Relaxed crystal structures

Na3MgTl4 (I4/mmm), relaxed in r2SCAN:
{"group": "I4/mmm", "cell": {"a": 5.246, "c": 15.191}, "sites": [["Na", "2a", 0, 0, 0], ["Na", "4e", 0, 0, 0.2528], ["Mg", "2b", 0, 0, 0.5], ["Tl", "8g", 0, 0.5, 0.1179]]}

Ca4CdTl3 (I4/mmm), relaxed in r2SCAN:
{"group": "I4/mmm", "cell": {"a": 5.452, "c": 15.27}, "sites": [["Ca", "8g", 0, 0.5, 0.1243], ["Cd", "2a", 0, 0, 0], ["Tl", "2b", 0, 0, 0.5], ["Tl", "4e", 0, 0, 0.2491]]}

LiHo4Al3 (I4/mmm), relaxed in r2SCAN:
{"group": "I4/mmm", "cell": {"a": 5.009, "c": 14.751}, "sites": [["Li", "2a", 0, 0, 0], ["Ho", "8g", 0, 0.5, 0.1271], ["Al", "2b", 0, 0, 0.5], ["Al", "4e", 0, 0, 0.2477]]}

Ca4CdIn3 (I4/mmm), relaxed in r2SCAN:
{"group": "I4/mmm", "cell": {"a": 5.442, "c": 15.22}, "sites": [["Ca", "8g", 0, 0.5, 0.1239], ["Cd", "2a", 0, 0, 0], ["In", "2b", 0, 0, 0.5], ["In", "4e", 0, 0, 0.2497]]}
